Relaxed structures from a DFT study of HI adsorbed on Al-terminated θ-CuAl2(001)

They can include metastable forms and reference structures, such as a clean host or a free molecule. Learned potentials proposed many of the starting structures, and made any amorphous part.

A slab (Al64Cu24HI), relaxed in rev-vdW-DF2 with the first 48 atoms held:
90
Lattice="12.0884 0 0 0 12.0884 0 0 0 25" pbc="T T F"
Al 3.979 0.957 6
Al 10.023 0.957 6
Al 0.957 2.065 6
Al 7.001 2.065 6
Al 5.088 3.979 6
Al 11.132 3.979 6
Al 2.065 5.088 6
Al 8.11 5.088 6
Al 3.979 7.001 6
Al 10.023 7.001 6
Al 0.957 8.11 6
Al 7.001 8.11 6
Al 5.088 10.023 6
Al 11.132 10.023 6
Al 2.065 11.132 6
Al 8.11 11.132 6
Cu 0 0 7.218
Cu 6.044 0 7.218
Cu 3.022 3.022 7.218
Cu 9.066 3.022 7.218
Cu 0 6.044 7.218
Cu 6.044 6.044 7.218
Cu 3.022 9.066 7.218
Cu 9.066 9.066 7.218
Al 2.065 0.957 8.435
Al 8.11 0.957 8.435
Al 5.088 2.065 8.435
Al 11.132 2.065 8.435
Al 0.957 3.979 8.435
Al 7.001 3.979 8.435
Al 3.979 5.088 8.435
Al 10.023 5.088 8.435
Al 2.065 7.001 8.435
Al 8.11 7.001 8.435
Al 5.088 8.11 8.435
Al 11.132 8.11 8.435
Al 0.957 10.023 8.435
Al 7.001 10.023 8.435
Al 3.979 11.132 8.435
Al 10.023 11.132 8.435
Cu 0 0 9.653
Cu 6.044 0 9.653
Cu 3.022 3.022 9.653
Cu 9.066 3.022 9.653
Cu 0 6.044 9.653
Cu 6.044 6.044 9.653
Cu 3.022 9.066 9.653
Cu 9.066 9.066 9.653
Al 3.967 0.945 10.815
Al 10.011 0.946 10.815
Al 0.945 2.077 10.815
Al 6.991 2.078 10.81
Al 5.099 3.967 10.815
Al 11.141 3.966 10.81
Al 2.077 5.099 10.815
Al 8.121 5.098 10.815
Al 3.966 6.991 10.81
Al 10.011 6.989 10.816
Al 0.946 8.121 10.815
Al 6.989 8.121 10.815
Al 5.098 10.011 10.815
Al 11.143 10.011 10.815
Al 2.078 11.142 10.809
Al 8.121 11.143 10.815
Cu 3.022 3.022 12.145
Cu 9.066 3.022 12.12
Cu 6.049 6.045 12.123
Cu 12.087 6.048 12.123
Cu 3.022 9.066 12.12
Cu 9.066 9.066 12.126
Cu 6.046 12.084 12.123
Cu 12.084 12.087 12.123
Al 2.097 0.9 13.086
Al 8.133 0.935 13.103
Al 5.144 2.097 13.086
Al 11.15 2.086 13.106
Al 0.899 3.946 13.085
Al 6.982 3.957 13.106
Al 3.946 5.145 13.085
Al 9.999 5.109 13.102
Al 2.086 6.983 13.106
Al 8.146 6.966 13.098
Al 5.109 8.133 13.102
Al 11.167 8.146 13.098
Al 0.935 10 13.103
Al 6.966 9.986 13.098
Al 3.957 11.151 13.106
Al 9.986 11.167 13.098
H 3.024 3.038 14.828
I 3.027 3.015 16.506

A slab (Al64Cu24HI), relaxed in rev-vdW-DF2 with the first 48 atoms held:
90
Lattice="12.0884 0 0 0 12.0884 0 0 0 25" pbc="T T F"
Al 3.979 0.957 6
Al 10.023 0.957 6
Al 0.957 2.065 6
Al 7.001 2.065 6
Al 5.088 3.979 6
Al 11.132 3.979 6
Al 2.065 5.088 6
Al 8.11 5.088 6
Al 3.979 7.001 6
Al 10.023 7.001 6
Al 0.957 8.11 6
Al 7.001 8.11 6
Al 5.088 10.023 6
Al 11.132 10.023 6
Al 2.065 11.132 6
Al 8.11 11.132 6
Cu 0 0 7.218
Cu 6.044 0 7.218
Cu 3.022 3.022 7.218
Cu 9.066 3.022 7.218
Cu 0 6.044 7.218
Cu 6.044 6.044 7.218
Cu 3.022 9.066 7.218
Cu 9.066 9.066 7.218
Al 2.065 0.957 8.435
Al 8.11 0.957 8.435
Al 5.088 2.065 8.435
Al 11.132 2.065 8.435
Al 0.957 3.979 8.435
Al 7.001 3.979 8.435
Al 3.979 5.088 8.435
Al 10.023 5.088 8.435
Al 2.065 7.001 8.435
Al 8.11 7.001 8.435
Al 5.088 8.11 8.435
Al 11.132 8.11 8.435
Al 0.957 10.023 8.435
Al 7.001 10.023 8.435
Al 3.979 11.132 8.435
Al 10.023 11.132 8.435
Cu 0 0 9.653
Cu 6.044 0 9.653
Cu 3.022 3.022 9.653
Cu 9.066 3.022 9.653
Cu 0 6.044 9.653
Cu 6.044 6.044 9.653
Cu 3.022 9.066 9.653
Cu 9.066 9.066 9.653
Al 9.985 0.917 10.75
Al 2.106 5.125 10.75
Al 3.981 0.941 10.816
Al 0.937 2.085 10.827
Al 7 2.089 10.82
Al 5.109 3.968 10.821
Al 8.13 5.099 10.805
Al 3.986 7.005 10.818
Al 10.012 6.98 10.805
Al 0.934 8.11 10.819
Al 7.003 8.108 10.831
Al 5.106 10.005 10.802
Al 11.143 10.001 10.821
Al 2.082 11.13 10.816
Al 8.105 11.125 10.818
Al 11.12 3.991 10.896
Cu 6.063 0.012 12.121
Cu 3.037 2.998 12.126
Cu 9.091 3.056 12.136
Cu 12.055 6.019 12.136
Cu 6.04 6.052 12.127
Cu 3.01 9.047 12.121
Cu 9.059 9.07 12.127
Cu 0.024 12.073 12.126
Al 11.095 1.994 13.043
Al 1.028 4.016 13.044
Al 8.203 6.907 13.044
Al 2.186 0.836 13.054
Al 8.15 0.954 13.104
Al 5.172 2.128 13.09
Al 7.018 3.997 13.136
Al 3.94 5.115 13.093
Al 2.068 6.961 13.104
Al 5.111 8.148 13.103
Al 11.114 8.092 13.136
Al 0.895 9.938 13.09
Al 6.963 10 13.103
Al 4.027 11.083 13.135
Al 9.995 11.171 13.093
Al 10.049 5.062 13.396
H 0.113 2.908 14.054
I 10.428 4.691 15.951

A slab (Al64Cu24HI), relaxed in rev-vdW-DF2 with the first 48 atoms held:
90
Lattice="12.0884 0 0 0 12.0884 0 0 0 25" pbc="T T F"
Al 3.979 0.957 6
Al 10.023 0.957 6
Al 0.957 2.065 6
Al 7.001 2.065 6
Al 5.088 3.979 6
Al 11.132 3.979 6
Al 2.065 5.088 6
Al 8.11 5.088 6
Al 3.979 7.001 6
Al 10.023 7.001 6
Al 0.957 8.11 6
Al 7.001 8.11 6
Al 5.088 10.023 6
Al 11.132 10.023 6
Al 2.065 11.132 6
Al 8.11 11.132 6
Cu 0 0 7.218
Cu 6.044 0 7.218
Cu 3.022 3.022 7.218
Cu 9.066 3.022 7.218
Cu 0 6.044 7.218
Cu 6.044 6.044 7.218
Cu 3.022 9.066 7.218
Cu 9.066 9.066 7.218
Al 2.065 0.957 8.435
Al 8.11 0.957 8.435
Al 5.088 2.065 8.435
Al 11.132 2.065 8.435
Al 0.957 3.979 8.435
Al 7.001 3.979 8.435
Al 3.979 5.088 8.435
Al 10.023 5.088 8.435
Al 2.065 7.001 8.435
Al 8.11 7.001 8.435
Al 5.088 8.11 8.435
Al 11.132 8.11 8.435
Al 0.957 10.023 8.435
Al 7.001 10.023 8.435
Al 3.979 11.132 8.435
Al 10.023 11.132 8.435
Cu 0 0 9.653
Cu 6.044 0 9.653
Cu 3.022 3.022 9.653
Cu 9.066 3.022 9.653
Cu 0 6.044 9.653
Cu 6.044 6.044 9.653
Cu 3.022 9.066 9.653
Cu 9.066 9.066 9.653
Al 10.015 0.949 10.82
Al 3.966 0.951 10.816
Al 0.942 2.076 10.81
Al 6.99 2.075 10.817
Al 5.102 3.966 10.808
Al 11.143 3.964 10.81
Al 2.077 5.099 10.827
Al 8.127 5.098 10.819
Al 3.97 6.992 10.814
Al 10.017 6.988 10.816
Al 0.944 8.124 10.808
Al 6.992 8.122 10.819
Al 5.099 10.014 10.819
Al 11.142 10.012 10.817
Al 2.076 11.149 10.819
Al 8.123 11.145 10.815
Cu 6.044 0.004 12.125
Cu 3.015 3.038 12.122
Cu 9.065 3.024 12.125
Cu 0.016 6.037 12.122
Cu 6.059 6.049 12.123
Cu 3.027 9.081 12.124
Cu 9.07 9.066 12.125
Cu 0.002 12.087 12.125
Al 8.14 0.928 13.103
Al 2.081 0.955 13.113
Al 5.101 2.095 13.107
Al 11.16 2.094 13.104
Al 0.921 3.943 13.128
Al 6.963 3.943 13.097
Al 3.972 5.127 13.086
Al 10.021 5.103 13.113
Al 2.105 6.994 13.086
Al 8.164 6.961 13.097
Al 5.118 8.14 13.107
Al 11.161 8.123 13.107
Al 0.921 9.985 13.097
Al 6.972 9.994 13.1
Al 3.938 11.186 13.097
Al 9.994 11.162 13.103
I 2 5.018 16.08
H 1.226 4.24 17.336

A slab (Al64Cu24HI), relaxed in rev-vdW-DF2 with the first 48 atoms held:
90
Lattice="12.0884 0 0 0 12.0884 0 0 0 25" pbc="T T F"
Al 3.979 0.957 6
Al 10.023 0.957 6
Al 0.957 2.065 6
Al 7.001 2.065 6
Al 5.088 3.979 6
Al 11.132 3.979 6
Al 2.065 5.088 6
Al 8.11 5.088 6
Al 3.979 7.001 6
Al 10.023 7.001 6
Al 0.957 8.11 6
Al 7.001 8.11 6
Al 5.088 10.023 6
Al 11.132 10.023 6
Al 2.065 11.132 6
Al 8.11 11.132 6
Cu 0 0 7.218
Cu 6.044 0 7.218
Cu 3.022 3.022 7.218
Cu 9.066 3.022 7.218
Cu 0 6.044 7.218
Cu 6.044 6.044 7.218
Cu 3.022 9.066 7.218
Cu 9.066 9.066 7.218
Al 2.065 0.957 8.435
Al 8.11 0.957 8.435
Al 5.088 2.065 8.435
Al 11.132 2.065 8.435
Al 0.957 3.979 8.435
Al 7.001 3.979 8.435
Al 3.979 5.088 8.435
Al 10.023 5.088 8.435
Al 2.065 7.001 8.435
Al 8.11 7.001 8.435
Al 5.088 8.11 8.435
Al 11.132 8.11 8.435
Al 0.957 10.023 8.435
Al 7.001 10.023 8.435
Al 3.979 11.132 8.435
Al 10.023 11.132 8.435
Cu 0 0 9.653
Cu 6.044 0 9.653
Cu 3.022 3.022 9.653
Cu 9.066 3.022 9.653
Cu 0 6.044 9.653
Cu 6.044 6.044 9.653
Cu 3.022 9.066 9.653
Cu 9.066 9.066 9.653
Al 3.968 0.945 10.817
Al 10.012 0.944 10.81
Al 0.944 2.077 10.815
Al 6.989 2.077 10.816
Al 5.101 3.968 10.81
Al 11.143 3.968 10.817
Al 2.076 5.099 10.817
Al 8.121 5.1 10.815
Al 3.967 6.989 10.814
Al 10.012 6.99 10.817
Al 0.945 8.12 10.817
Al 6.988 8.12 10.81
Al 5.099 10.012 10.817
Al 11.144 10.012 10.814
Al 2.076 11.145 10.81
Al 8.121 11.143 10.817
Cu 0 0 12.12
Cu 6.044 0 12.144
Cu 3.019 3.022 12.126
Cu 9.066 3.025 12.126
Cu 0 6.044 12.128
Cu 6.044 6.044 12.12
Cu 3.022 9.063 12.126
Cu 9.07 9.066 12.125
Al 2.084 0.933 13.104
Al 8.161 0.924 13.091
Al 5.12 2.117 13.091
Al 11.155 2.087 13.103
Al 0.92 3.944 13.099
Al 6.977 3.961 13.104
Al 3.958 5.111 13.103
Al 9.988 5.124 13.099
Al 2.1 6.964 13.099
Al 8.131 6.978 13.103
Al 5.111 8.128 13.104
Al 11.168 8.145 13.099
Al 0.933 10.002 13.103
Al 6.968 9.971 13.091
Al 3.927 11.164 13.091
Al 10.005 11.155 13.104
I 6.046 -0.001 16.173
H 6.052 12.087 17.818

A slab (Al64Cu24HI), relaxed in rev-vdW-DF2 with the first 48 atoms held:
90
Lattice="12.0884 0 0 0 12.0884 0 0 0 25" pbc="T T F"
Al 3.979 0.957 6
Al 10.023 0.957 6
Al 0.957 2.065 6
Al 7.001 2.065 6
Al 5.088 3.979 6
Al 11.132 3.979 6
Al 2.065 5.088 6
Al 8.11 5.088 6
Al 3.979 7.001 6
Al 10.023 7.001 6
Al 0.957 8.11 6
Al 7.001 8.11 6
Al 5.088 10.023 6
Al 11.132 10.023 6
Al 2.065 11.132 6
Al 8.11 11.132 6
Cu 0 0 7.218
Cu 6.044 0 7.218
Cu 3.022 3.022 7.218
Cu 9.066 3.022 7.218
Cu 0 6.044 7.218
Cu 6.044 6.044 7.218
Cu 3.022 9.066 7.218
Cu 9.066 9.066 7.218
Al 2.065 0.957 8.435
Al 8.11 0.957 8.435
Al 5.088 2.065 8.435
Al 11.132 2.065 8.435
Al 0.957 3.979 8.435
Al 7.001 3.979 8.435
Al 3.979 5.088 8.435
Al 10.023 5.088 8.435
Al 2.065 7.001 8.435
Al 8.11 7.001 8.435
Al 5.088 8.11 8.435
Al 11.132 8.11 8.435
Al 0.957 10.023 8.435
Al 7.001 10.023 8.435
Al 3.979 11.132 8.435
Al 10.023 11.132 8.435
Cu 0 0 9.653
Cu 6.044 0 9.653
Cu 3.022 3.022 9.653
Cu 9.066 3.022 9.653
Cu 0 6.044 9.653
Cu 6.044 6.044 9.653
Cu 3.022 9.066 9.653
Cu 9.066 9.066 9.653
Al 3.967 0.946 10.816
Al 10.013 0.947 10.817
Al 0.945 2.077 10.816
Al 6.989 2.077 10.817
Al 5.099 3.967 10.816
Al 11.143 3.967 10.816
Al 2.075 5.097 10.817
Al 8.122 5.098 10.815
Al 3.963 6.985 10.808
Al 10.012 6.989 10.815
Al 0.945 8.121 10.817
Al 6.99 8.121 10.813
Al 5.098 10.012 10.812
Al 11.143 10.011 10.816
Al 2.076 11.143 10.816
Al 8.125 11.147 10.808
Cu -0.001 -0.001 12.125
Cu 6.042 0.001 12.123
Cu 3.022 3.023 12.125
Cu 9.066 3.021 12.125
Cu 0.001 6.045 12.125
Cu 6.046 6.044 12.123
Cu 3.021 9.068 12.123
Cu 9.066 9.064 12.123
Al 2.092 0.93 13.103
Al 8.137 0.925 13.102
Al 5.117 2.095 13.103
Al 11.161 2.095 13.102
Al 0.927 3.949 13.102
Al 6.972 3.95 13.103
Al 3.952 5.118 13.102
Al 9.997 5.114 13.103
Al 2.096 6.973 13.102
Al 8.143 6.967 13.1
Al 5.111 8.134 13.08
Al 11.16 8.139 13.104
Al 0.927 9.993 13.103
Al 6.975 9.998 13.079
Al 3.946 11.164 13.101
Al 9.992 11.158 13.102
I 6.108 9.033 16.27
H 6.157 9.019 17.944
